Relaxed surfaces of K2Ba6Cd7Sn9Ge30 (R3)

Miller indices refer to the conventional cell with roughly a = 15.9 Å, c = 19.4 Å. A slab's termination, or an adsorbate's site, needn't be the most stable one. Unless it was free, the lattice is the bulk crystal's, which may come from another functional.

A (01-12) slab (12 Ba, 14 Cd, 60 Ge, 4 K and 18 Sn atoms), relaxed in r2SCAN+rVV10 with the first 49 atoms held:
108
Lattice="11.2284 0 0 0 15.9152 0 0 0 31.2977" pbc="T T F"
Ge 9.042 8.828 12.507
Ge 2.163 8.936 12.54
Ge 3.347 15.04 12.508
Sn 7.665 14.936 12.553
Ge 7.79 10.819 13.338
K 5.495 7.958 13.445
K 11.152 0 13.505
Sn 2.013 2.921 13.453
Ge 3.548 5.091 13.472
Ge 3.491 10.784 13.512
Sn 1.947 12.947 13.499
Ge 9.132 12.879 13.501
Ge 9.006 2.947 13.59
Ge 7.437 4.848 13.586
Ge 3.39 0.826 14.314
Ge 7.657 1.006 14.342
Sn 8.932 6.876 14.418
Cd 2.1 7.056 14.445
Ge 11.053 3.36 14.982
Ge 5.435 4.542 15.041
Ba 0.217 10.111 15.223
Ge 11.189 5.823 15.398
Cd 5.473 1.944 15.476
Sn 6.933 10.45 15.822
Ge 4.201 10.502 15.907
Ge 1.064 13.447 15.948
Ge 9.812 13.43 15.853
Ba 5.191 14.307 15.94
Cd 1.928 0 16.359
Sn 9.035 0.046 16.407
Ge 7.597 7.958 16.438
Ge 3.382 8.206 16.434
Ge 11.121 1.641 16.77
Sn 5.399 6.547 16.899
Cd 2.666 11.991 17.447
Ge 8.36 12.088 17.385
Ba 8.249 3.549 17.468
Ba 2.757 3.325 17.65
Sn 11.139 6.45 17.999
Ge 5.515 1.422 18.072
Ge 8.991 7.958 18.422
Ge 2.031 8.047 18.489
Ge 3.483 0 18.573
Ge 7.504 0.04 18.58
Ge 1.191 10.348 18.883
Sn 9.751 10.444 18.973
Ge 4.128 13.514 19.046
Cd 6.804 13.462 19.027
Ba 0.478 14.198 19.25
Sn 7.287 2.664 7.406
Ge 1.468 5.746 8.114
Ba 4.995 6.349 8.239
Ge 10.354 5.708 8.44
Ge 4.771 2.441 8.517
Ge 11.195 10.328 8.546
Ge 7.217 0.364 8.75
Cd 1.673 8.334 8.782
Sn 5.612 14.114 8.805
Sn 9.664 8.238 8.928
Ge 3.967 0.262 9.012
Ge 8.568 4.201 9.383
Cd 2.802 3.938 9.539
Sn 11.119 14.32 9.726
Ge 5.53 9.534 9.784
Ba 8.364 11.663 9.854
Ba 2.764 11.718 10.033
Ge 8.993 0.029 10.473
Ge 1.993 0.022 10.563
Ge 7.501 8.163 10.573
Ge 3.625 8.089 10.715
Ge 1.259 2.37 10.955
Sn 9.825 2.491 11.023
Cd 7.009 5.584 11.042
Ge 4.251 5.604 11.169
Cd 11.196 9.901 11.329
Ge 5.403 13.926 11.56
Ba 0.378 5.871 11.71
Ba 5.486 2.339 11.907
Ge 11.044 12.599 11.918
Cd 5.578 11.255 11.967
Cd 11.093 1.989 19.32
Ba 5.052 10.013 19.354
Ge 5.319 5.991 19.535
Ge 11.192 4.586 19.921
Cd 5.491 3.369 19.99
Ge 8.957 0.822 20.415
Ge 2.15 0.896 20.505
Ge 3.239 7.052 20.457
Sn 7.547 7.168 20.527
Ge 8.927 4.845 20.801
Ge 3.212 2.915 21.21
Ge 7.758 2.851 21.239
Sn 2.026 10.766 21.441
Ge 3.791 12.831 21.407
K 5.486 0.088 21.452
Ge 8.929 11 21.471
Ge 7.499 12.976 21.506
Sn 1.841 5.12 21.823
K 10.897 7.93 21.867
Ge 11.044 11.922 22.326
Cd 2.186 14.707 22.315
Ge 2.912 8.448 22.519
Ge 7.776 9.004 22.524
Ba 11.052 1.978 22.642
Sn 8.583 15.158 22.728
Ge 5.644 12.068 22.823
Cd 5.253 9.416 22.934
Ge 11.007 14.138 23.043

A (3-2-12) slab (18 Ba, 21 Cd, 90 Ge, 6 K and 27 Sn atoms), relaxed in r2SCAN+rVV10 with the first 54 atoms held:
162
Lattice="15.8435 0 0 0.0718 19.4773 0 0 0 29.0615" pbc="T T F"
Sn 10.228 6.904 12.517
Ge 5.404 16.788 12.487
Ge 11.782 4.738 12.746
Cd 3.959 14.6 12.738
K 7.885 0.015 12.801
K 7.861 9.778 12.766
Ge 7.9 13.243 12.828
Sn 7.891 15.901 12.824
Ge 7.894 3.66 12.902
Ba 3.944 5.276 12.991
Ge 7.74 6.118 12.991
Ge 5.549 12.508 13.062
Ge 10.241 2.809 13.152
Ba 12.083 15.127 13.221
Sn 11.315 10.973 13.519
Ba 2.436 11.258 13.457
Sn 4.457 1.238 13.683
Ge 13.926 11.48 13.818
Ge 0.062 5.346 13.937
Ge 0.822 7.707 13.958
Ge 1.856 1.73 14.072
Ge 15.863 15.126 14.087
Ge 14.899 17.405 14.062
Ba 13.626 1.077 14.274
Ge 5.061 8.568 14.411
Ge 10.84 8.556 14.499
Ge 5.005 18.186 14.498
Cd 10.797 18.327 14.454
Ge 6.343 2.857 14.664
Ge 9.457 12.598 14.694
Sn 13.362 5.273 14.839
Ge 2.41 14.938 14.842
Sn 14.877 9.331 15.099
Cd 0.961 18.971 15.104
Ge 10.32 1.365 15.168
Ge 6.901 7.026 15.157
Ge 8.743 16.816 15.162
Cd 5.513 11.008 15.279
Ge 1.44 3.823 15.378
Cd 14.34 13.497 15.479
Ge 2.942 17.285 15.499
Sn 2.879 7.689 15.647
Ge 12.816 7.745 15.649
Ge 13.002 17.422 15.736
Ba 6.107 14.588 15.842
Ge 7.989 11.199 16.147
Ge 6.938 18.238 16.098
Sn 7.866 1.273 16.166
Sn 8.812 8.678 16.203
Cd 9.892 14.698 16.225
Cd 5.84 4.885 16.268
Ba 9.601 4.582 16.396
Ge 3.228 5.182 16.434
Ge 12.487 15.09 16.574
Ge 13.598 10.683 7.541
Ge 4.19 17.417 7.903
K 15.559 3.332 8.021
Sn 0.165 9.455 8.024
K 15.802 13.238 8.01
Ge 15.394 19.363 8.031
Cd 12.348 8.455 8.107
Sn 2.245 19.239 8.259
Ge 13.154 5.96 8.514
Ge 15.328 6.891 8.601
Ge 15.819 16.984 8.716
Ba 12.077 18.144 8.711
Ge 2.219 16.145 8.772
Ba 3.921 8.428 8.866
Ge 8.144 18.341 9.038
Ge 8.771 1.314 9.153
Ge 6.935 10.937 9.219
Sn 3.223 4.311 9.299
Sn 12.318 14.207 9.337
Ge 12.789 1.975 9.488
Ba 10.267 4.41 9.463
Ge 5.65 4.966 9.551
Ge 7.958 8.811 9.768
Ge 13.029 11.628 9.779
Ge 2.823 1.722 9.963
Cd 2.926 11.902 9.999
Ba 6.034 14.259 9.968
Ge 9.912 14.755 9.968
Ge 1.343 6.077 10.091
Sn 5.643 18.166 10.148
Ge 10.376 8.393 10.175
Ge 14.285 15.794 10.229
Ge 14.67 0.624 10.42
Cd 8.901 12.321 10.445
Sn 6.908 2.785 10.482
Ge 0.86 10.337 10.469
Ge 2.514 14.439 10.471
Cd 13.441 4.332 10.678
Ge 9.381 17.012 10.808
Cd 6.415 7.051 10.917
Ge 10.955 10.747 10.872
Sn 10.743 1.216 11.018
Ge 5.16 10.893 11.048
Ge 4.909 1.113 11.056
Ba 13.874 8.527 11.302
Ge 14.904 11.762 11.49
Sn 0.805 2.081 11.627
Ge 0.028 4.617 11.59
Cd 1.894 8.207 11.642
Sn 0.092 14.237 11.579
Cd 13.881 17.956 11.717
Ge 11.245 18.243 11.899
Ge 4.519 8.602 12.013
Ba 1.902 17.615 11.962
Ge 13.312 3.876 17.106
Ba 11.939 11.543 17.095
Sn 2.247 13.429 17.064
Cd 11.845 1.711 17.227
K 15.761 6.468 17.229
Ge 3.836 11.254 17.279
K 15.838 16.206 17.305
Ba 3.736 1.903 17.372
Ge 15.76 0.279 17.464
Sn 15.789 2.964 17.451
Ge 15.774 10.132 17.497
Ge 15.598 12.607 17.601
Ge 13.431 19.071 17.592
Ge 2.292 9.303 17.742
Ba 10.253 17.858 17.881
Sn 3.445 17.397 18.135
Sn 12.367 7.739 18.304
Ge 6.09 17.856 18.417
Ba 5.596 7.543 18.517
Ge 7.866 11.892 18.513
Ge 8.686 14.233 18.526
Ge 8.019 2.195 18.699
Ge 6.886 4.386 18.707
Ge 9.738 8.27 18.709
Ge 10.357 2.575 19.149
Ge 12.862 14.939 19.05
Ge 12.925 5.262 19.199
Cd 2.696 5.503 19.156
Ge 2.767 15.02 19.163
Ge 14.393 9.159 19.312
Ge 1.53 18.984 19.315
Ge 4.902 13.897 19.395
Ge 9.603 10.547 19.616
Sn 5.426 11.303 19.562
Cd 8.839 5.918 19.708
Sn 6.786 15.626 19.745
Cd 13.517 17.438 19.683
Cd 6.245 0.579 19.842
Ge 0.66 3.912 19.847
Ge 14.879 13.608 19.792
Ge 2.654 8.153 19.986
Ba 13.793 1.854 20.147
Ge 4.857 4.221 20.064
Sn 10.746 13.727 20.082
Ba 1.866 11.614 20.207
Ge 10.905 4.488 20.43
Sn 0.181 7.403 20.506
Cd 13.709 11.378 20.551
Ge 0.129 17.498 20.601
Cd 2.026 1.834 20.691
Ge 4.555 2.104 21.047
Ge 14.661 5.125 21.043
Ge 11.147 11.387 21.207
Sn 0.984 15.04 21.192

A (3-2-12) slab (18 Ba, 21 Cd, 90 Ge, 6 K and 27 Sn atoms), relaxed in r2SCAN+rVV10 with the first 54 atoms held:
162
Lattice="15.8435 0 0 0.0718 19.4773 0 0 0 29.0615" pbc="T T F"
Sn 10.228 6.904 12.517
Ge 5.404 16.788 12.487
Ge 11.782 4.738 12.746
Cd 3.959 14.6 12.738
K 7.885 0.015 12.801
K 7.861 9.778 12.766
Ge 7.9 13.243 12.828
Sn 7.891 15.901 12.824
Ge 7.894 3.66 12.902
Ba 3.944 5.276 12.991
Ge 7.74 6.118 12.991
Ge 5.549 12.508 13.062
Ge 10.241 2.809 13.152
Ba 12.083 15.127 13.221
Sn 11.315 10.973 13.519
Ba 2.436 11.258 13.457
Sn 4.457 1.238 13.683
Ge 13.926 11.48 13.818
Ge 0.062 5.346 13.937
Ge 0.822 7.707 13.958
Ge 1.856 1.73 14.072
Ge 15.863 15.126 14.087
Ge 14.899 17.405 14.062
Ba 13.626 1.077 14.274
Ge 5.061 8.568 14.411
Ge 10.84 8.556 14.499
Ge 5.005 18.186 14.498
Cd 10.797 18.327 14.454
Ge 6.343 2.857 14.664
Ge 9.457 12.598 14.694
Sn 13.362 5.273 14.839
Ge 2.41 14.938 14.842
Sn 14.877 9.331 15.099
Cd 0.961 18.971 15.104
Ge 10.32 1.365 15.168
Ge 6.901 7.026 15.157
Ge 8.743 16.816 15.162
Cd 5.513 11.008 15.279
Ge 1.44 3.823 15.378
Cd 14.34 13.497 15.479
Ge 2.942 17.285 15.499
Sn 2.879 7.689 15.647
Ge 12.816 7.745 15.649
Ge 13.002 17.422 15.736
Ba 6.107 14.588 15.842
Ge 7.989 11.199 16.147
Ge 6.938 18.238 16.098
Sn 7.866 1.273 16.166
Sn 8.812 8.678 16.203
Cd 9.892 14.698 16.225
Cd 5.84 4.885 16.268
Ba 9.601 4.582 16.396
Ge 3.228 5.182 16.434
Ge 12.487 15.09 16.574
Ge 13.58 10.681 7.536
Ge 4.185 17.416 7.899
K 15.568 3.324 8.021
Sn 0.132 9.436 8.034
K 15.795 13.231 8.015
Ge 15.393 19.36 8.028
Cd 12.329 8.46 8.12
Sn 2.242 19.238 8.258
Ge 13.134 5.953 8.511
Ge 15.312 6.874 8.623
Ge 15.819 16.979 8.713
Ba 12.084 18.123 8.707
Ge 2.22 16.144 8.779
Ba 3.918 8.417 8.87
Ge 8.143 18.351 9.055
Ge 8.771 1.318 9.151
Ge 6.938 10.949 9.228
Sn 3.217 4.31 9.269
Sn 12.319 14.208 9.332
Ge 12.791 1.98 9.476
Ba 10.244 4.42 9.492
Ge 5.638 4.966 9.573
Ge 7.946 8.816 9.761
Ge 13.023 11.625 9.778
Ge 9.909 14.763 9.944
Ge 2.823 1.726 9.957
Cd 2.921 11.895 9.993
Ba 6.033 14.264 9.971
Ge 1.344 6.071 10.093
Sn 5.636 18.164 10.147
Ge 10.365 8.395 10.173
Ge 14.286 15.793 10.229
Ge 14.67 0.628 10.413
Cd 8.909 12.331 10.45
Sn 6.902 2.782 10.484
Ge 0.851 10.329 10.464
Ge 2.512 14.434 10.472
Cd 13.441 4.341 10.681
Ge 9.386 17.013 10.81
Cd 6.414 7.055 10.921
Ge 10.953 10.746 10.873
Sn 10.748 1.219 11.013
Ge 5.157 10.893 11.049
Ge 4.904 1.111 11.055
Ba 13.864 8.521 11.331
Ge 14.899 11.76 11.487
Sn 0.809 2.077 11.625
Ge 0.032 4.611 11.592
Cd 1.891 8.206 11.641
Sn 0.09 14.234 11.581
Cd 13.885 17.959 11.716
Ge 11.248 18.246 11.896
Ge 4.517 8.602 12.014
Ba 1.901 17.612 11.973
Ge 13.307 3.871 17.103
Ba 11.937 11.557 17.117
Sn 2.243 13.436 17.066
Cd 11.851 1.696 17.232
K 15.76 6.467 17.23
Ge 3.83 11.261 17.274
K 15.842 16.218 17.334
Ba 3.681 1.889 17.398
Sn 15.782 2.962 17.445
Ge 15.759 0.279 17.455
Ge 15.774 10.131 17.496
Ge 15.596 12.604 17.599
Ge 13.436 19.058 17.595
Ge 2.293 9.307 17.742
Ba 10.266 17.828 17.895
Sn 3.434 17.405 18.138
Sn 12.365 7.734 18.305
Ge 6.083 17.858 18.415
Ba 5.6 7.541 18.531
Ge 7.873 11.895 18.512
Ge 8.689 14.238 18.527
Ge 8.02 2.192 18.7
Ge 6.896 4.388 18.699
Ge 9.737 8.273 18.711
Ge 12.855 14.928 19.049
Ge 10.362 2.561 19.15
Ge 12.93 5.255 19.194
Cd 2.698 5.51 19.157
Ge 2.757 15.029 19.169
Ge 14.391 9.157 19.309
Ge 1.518 18.987 19.316
Ge 4.896 13.906 19.389
Ge 9.61 10.551 19.615
Sn 5.425 11.311 19.553
Cd 8.836 5.925 19.705
Sn 6.786 15.629 19.741
Cd 13.562 17.415 19.686
Cd 6.234 0.585 19.842
Ge 0.673 3.902 19.842
Ge 14.875 13.608 19.789
Ge 2.656 8.162 19.986
Ge 4.869 4.232 20.06
Sn 10.746 13.722 20.088
Ba 13.828 1.813 20.16
Ba 1.864 11.639 20.215
Ge 10.901 4.488 20.408
Sn 0.183 7.404 20.505
Cd 13.701 11.379 20.544
Cd 2.032 1.808 20.683
Ge 0.122 17.567 20.708
Ge 14.67 5.117 21.032
Ge 4.558 2.123 21.052
Ge 11.142 11.381 21.222
Sn 0.966 15.067 21.196

A (21-31) slab (18 Ba, 21 Cd, 90 Ge, 6 K and 27 Sn atoms), relaxed in r2SCAN+rVV10 with the first 75 atoms held:
162
Lattice="11.2284 0 0 -0.1519 25.0617 0 0 0 31.4943" pbc="T T F"
Ge 5.485 2.863 12.248
Ge 5.386 7.551 12.321
Ge 2.112 16.911 12.318
Ge 8.991 16.845 12.41
Ge 3.483 14.809 12.646
Ge 7.504 14.828 12.61
Sn 9.7 23.49 12.931
Ge 1.141 23.373 12.993
Sn 2.064 0.843 13.281
Ge 9.057 0.981 13.3
Ba 5.191 11.802 13.335
Ge 11.104 2.432 13.35
Ba 5.146 24.021 13.353
K 5.445 17.458 13.533
Ge 11.045 7.462 13.768
Sn 1.947 9.055 13.849
Ge 9.132 9.035 13.915
Ba 8.3 4.849 13.96
Ge 9.812 11.441 14.139
Ba 2.808 4.951 14.231
Ge 1.064 11.536 14.153
Ge 3.331 20.371 14.247
Ba 0.478 14.906 14.49
Ge 7.546 20.296 14.484
Cd 2.049 18.12 14.706
Cd 5.523 2.451 14.85
Cd 5.577 7.117 14.925
Sn 8.881 18.037 14.868
Ge 4.128 14.495 15.073
Cd 6.804 14.46 15.117
Ge 8.94 22.178 15.114
Ge 1.98 22.269 15.05
Ge 7.708 1.078 15.38
Ge 3.441 0.994 15.541
Ge 11.172 3.582 15.548
Ge 7.79 8.227 15.817
Ge 3.491 8.381 15.905
Ge 8.36 12.467 15.898
Cd 2.666 12.496 16.009
Sn 5.349 20.285 15.967
Cd -0.038 6.166 16.056
K 11.051 25.027 16.068
Ge 5.566 4.747 16.169
Ge -0.09 18.632 16.177
Ge 3.498 16.573 16.26
Sn 11.088 21.297 16.409
Ge 7.387 16.604 16.527
Ge 3.246 23.803 16.581
Sn 7.563 23.813 16.694
Sn 9.086 2.731 16.945
Ge 4.201 10.563 16.933
Cd 1.978 2.671 16.974
Sn 6.933 10.465 16.955
Ba 0.217 9.789 17.086
Ge 2.163 6.872 17.348
Ge 5.384 17.887 17.279
Ge 9.042 6.807 17.441
Ge 5.284 22.575 17.352
Ge 7.555 4.79 17.641
Ge 3.534 4.771 17.677
Ge 1.191 13.335 18.024
Sn 9.751 13.452 17.961
Sn 1.962 15.866 18.311
Ge 8.955 16.004 18.33
Ba 5.242 1.764 18.365
Ba 5.197 13.983 18.384
Ge 11.002 17.455 18.381
K 5.495 7.419 18.564
Ge 10.944 22.485 18.798
Sn 1.846 24.078 18.88
Ge 9.031 24.059 18.946
Ba 8.198 19.873 18.991
Ge 9.863 1.402 19.17
Ge 1.114 1.497 19.183
Ge 3.382 10.333 19.277
Sn 9.65 8.178 7.431
Ge 11.008 12.847 8.156
Ge 0.933 8.639 8.303
Sn 1.884 11.056 8.31
Ge 9.713 10.724 8.393
Sn 1.996 19.395 8.395
Ge 0.027 17.55 8.739
Ge 3.601 5.562 8.78
Ba 5.424 8.405 8.944
Ge 0.942 21.797 9.147
Ba 8.551 15.334 9.204
Ba 2.518 15.133 9.334
Ge 9.483 18.987 9.285
Ge 9.903 21.352 9.49
Sn 9.159 2.798 9.582
Ge 3.982 24.659 9.709
Ge 7.838 5.049 9.942
Ge 9.013 7.175 9.942
Cd 5.677 12.31 9.91
Ba 0.733 0.063 9.99
Ge 2.096 7.207 9.996
Cd 2.453 3.596 10.09
Ge 7.96 11.007 10.15
Cd 5.423 17.235 10.142
Cd 6.535 24.6 10.145
Ge 3.441 11.029 10.471
Ge 11.095 13.591 10.573
Ge 3.236 18.551 10.695
Ge 7.719 18.321 10.834
Ge 8.255 22.65 10.782
Sn 5.35 5.226 10.87
Cd 2.802 22.614 10.911
Ge 5.535 14.708 11.047
Cd -0.073 16.213 11.117
Ge 3.697 1.458 11.211
Ge -0.004 3.652 11.199
Sn 11.136 6.33 11.347
K -0.061 9.988 11.278
Ge 7.561 1.69 11.463
Ge 3.319 8.759 11.549
Sn 7.707 8.774 11.653
Cd 1.951 12.699 11.943
Sn 8.995 12.734 11.911
Ge 4.155 20.605 11.908
Sn 6.879 20.602 11.915
Ba 0.333 19.776 12.041
Ba 2.598 20.36 19.141
Ba 0.203 4.853 19.341
Ge 7.463 10.332 19.556
Cd 2.165 8.028 19.74
Cd 5.422 17.535 19.825
Sn 8.666 7.958 19.903
Cd 5.471 22.197 19.951
Ge 4.407 4.509 20.111
Ge 2.029 12.218 20.074
Ge 8.879 12.229 20.194
Cd 7.161 4.151 20.268
Ge 7.68 16.156 20.453
Ge 3.332 15.993 20.59
Ge 11.048 18.577 20.6
Sn 11.068 10.869 20.845
Ge 7.657 23.29 20.822
Cd 2.851 2.49 21.005
Ge 11.068 8.324 20.956
Ge 3.405 23.473 20.971
Sn 5.315 10.213 21.105
Ge 3.938 6.66 21.189
Ge 5.401 19.824 21.229
Cd 10.933 21.149 21.227
Ge 8.907 2.413 21.275
K -0.026 14.854 21.282
Sn 6.896 0.653 21.439
Ge 6.941 6.501 21.526
Ge 3.395 13.746 21.516
Ge 5.536 12.779 21.603
Cd 2.009 17.876 21.842
Ba 10.908 24.617 21.839
Ge 4.345 0.564 21.993
Sn 7.881 13.921 22.111
Sn 9.109 17.668 22.221
Ge 7.651 19.94 22.276
Ge 2.059 21.918 22.365
Ge 8.839 22.026 22.637
Ge 5.395 7.946 22.71
Ge 3.386 19.941 22.699
Ba 5.577 16.859 22.977
K 5.468 22.631 23.547

A (21-31) slab (18 Ba, 21 Cd, 90 Ge, 6 K and 27 Sn atoms), relaxed in r2SCAN+rVV10 with the first 75 atoms held:
162
Lattice="11.2284 0 0 -0.1519 25.0617 0 0 0 31.4943" pbc="T T F"
Ge 5.485 2.863 12.248
Ge 5.386 7.551 12.321
Ge 2.112 16.911 12.318
Ge 8.991 16.845 12.41
Ge 3.483 14.809 12.646
Ge 7.504 14.828 12.61
Sn 9.7 23.49 12.931
Ge 1.141 23.373 12.993
Sn 2.064 0.843 13.281
Ge 9.057 0.981 13.3
Ba 5.191 11.802 13.335
Ge 11.104 2.432 13.35
Ba 5.146 24.021 13.353
K 5.445 17.458 13.533
Ge 11.045 7.462 13.768
Sn 1.947 9.055 13.849
Ge 9.132 9.035 13.915
Ba 8.3 4.849 13.96
Ge 9.812 11.441 14.139
Ba 2.808 4.951 14.231
Ge 1.064 11.536 14.153
Ge 3.331 20.371 14.247
Ba 0.478 14.906 14.49
Ge 7.546 20.296 14.484
Cd 2.049 18.12 14.706
Cd 5.523 2.451 14.85
Cd 5.577 7.117 14.925
Sn 8.881 18.037 14.868
Ge 4.128 14.495 15.073
Cd 6.804 14.46 15.117
Ge 8.94 22.178 15.114
Ge 1.98 22.269 15.05
Ge 7.708 1.078 15.38
Ge 3.441 0.994 15.541
Ge 11.172 3.582 15.548
Ge 7.79 8.227 15.817
Ge 3.491 8.381 15.905
Ge 8.36 12.467 15.898
Cd 2.666 12.496 16.009
Sn 5.349 20.285 15.967
Cd -0.038 6.166 16.056
K 11.051 25.027 16.068
Ge 5.566 4.747 16.169
Ge -0.09 18.632 16.177
Ge 3.498 16.573 16.26
Sn 11.088 21.297 16.409
Ge 7.387 16.604 16.527
Ge 3.246 23.803 16.581
Sn 7.563 23.813 16.694
Sn 9.086 2.731 16.945
Ge 4.201 10.563 16.933
Cd 1.978 2.671 16.974
Sn 6.933 10.465 16.955
Ba 0.217 9.789 17.086
Ge 2.163 6.872 17.348
Ge 5.384 17.887 17.279
Ge 9.042 6.807 17.441
Ge 5.284 22.575 17.352
Ge 7.555 4.79 17.641
Ge 3.534 4.771 17.677
Ge 1.191 13.335 18.024
Sn 9.751 13.452 17.961
Sn 1.962 15.866 18.311
Ge 8.955 16.004 18.33
Ba 5.242 1.764 18.365
Ba 5.197 13.983 18.384
Ge 11.002 17.455 18.381
K 5.495 7.419 18.564
Ge 10.944 22.485 18.798
Sn 1.846 24.078 18.88
Ge 9.031 24.059 18.946
Ba 8.198 19.873 18.991
Ge 9.863 1.402 19.17
Ge 1.114 1.497 19.183
Ge 3.382 10.333 19.277
Sn 9.646 8.166 7.439
Ge 10.992 12.855 8.152
Ge 0.919 8.656 8.298
Sn 1.884 11.076 8.3
Ge 9.725 10.717 8.387
Sn 2.003 19.386 8.381
Ge 0.027 17.55 8.735
Ge 3.583 5.569 8.775
Ba 5.431 8.387 8.949
Ge 0.95 21.798 9.11
Ba 8.556 15.333 9.197
Ba 2.519 15.132 9.335
Ge 9.489 18.989 9.295
Ge 9.915 21.353 9.488
Sn 9.156 2.798 9.592
Ge 3.983 24.66 9.711
Cd 5.683 12.304 9.904
Ba 0.715 0.053 9.998
Ge 7.843 5.037 10.026
Ge 2.084 7.221 9.99
Ge 9.01 7.162 9.96
Cd 2.443 3.599 10.083
Ge 7.969 11.001 10.145
Cd 5.425 17.23 10.142
Cd 6.538 24.585 10.14
Ge 3.444 11.025 10.465
Ge 11.093 13.593 10.573
Ge 3.24 18.547 10.695
Ge 7.719 18.32 10.834
Ge 8.264 22.643 10.779
Sn 5.331 5.222 10.87
Cd 2.794 22.614 10.901
Ge 5.537 14.705 11.046
Cd -0.072 16.217 11.116
Ge 3.692 1.465 11.207
Ge 0.001 3.65 11.203
K -0.059 9.983 11.279
Sn 11.139 6.325 11.35
Ge 7.552 1.674 11.464
Ge 3.319 8.761 11.553
Sn 7.706 8.777 11.655
Cd 1.952 12.697 11.937
Sn 8.993 12.731 11.91
Ge 4.153 20.605 11.905
Sn 6.878 20.601 11.914
Ba 0.342 19.786 12.04
Ba 2.607 20.358 19.133
Ba 0.207 4.853 19.335
Ge 7.466 10.333 19.554
Cd 2.164 8.026 19.743
Cd 5.418 17.535 19.824
Sn 8.667 7.96 19.902
Cd 5.47 22.199 19.951
Ge 4.41 4.504 20.111
Ge 2.022 12.213 20.076
Ge 8.884 12.227 20.195
Cd 7.157 4.159 20.267
Ge 7.679 16.16 20.451
Ge 3.335 15.983 20.59
Ge 11.049 18.576 20.596
Sn 11.068 10.855 20.846
Ge 7.655 23.292 20.82
Cd 2.861 2.472 21.008
Ge 11.068 8.311 20.969
Ge 3.407 23.475 20.973
Sn 5.318 10.215 21.103
Ge 3.94 6.655 21.193
Ge 5.408 19.823 21.222
Cd 10.931 21.145 21.222
Ge 8.894 2.412 21.27
K -0.025 14.847 21.284
Sn 6.886 0.65 21.443
Ge 6.939 6.507 21.52
Ge 3.382 13.74 21.533
Ge 5.531 12.783 21.603
Cd 2.009 17.868 21.837
Ba 10.909 24.617 21.839
Ge 4.338 0.552 22.037
Sn 7.876 13.923 22.105
Sn 9.113 17.667 22.221
Ge 7.656 19.94 22.278
Ge 2.058 21.921 22.367
Ge 8.838 22.029 22.635
Ge 5.397 7.948 22.713
Ge 3.384 19.942 22.681
Ba 5.578 16.866 22.978
K 5.47 22.63 23.554
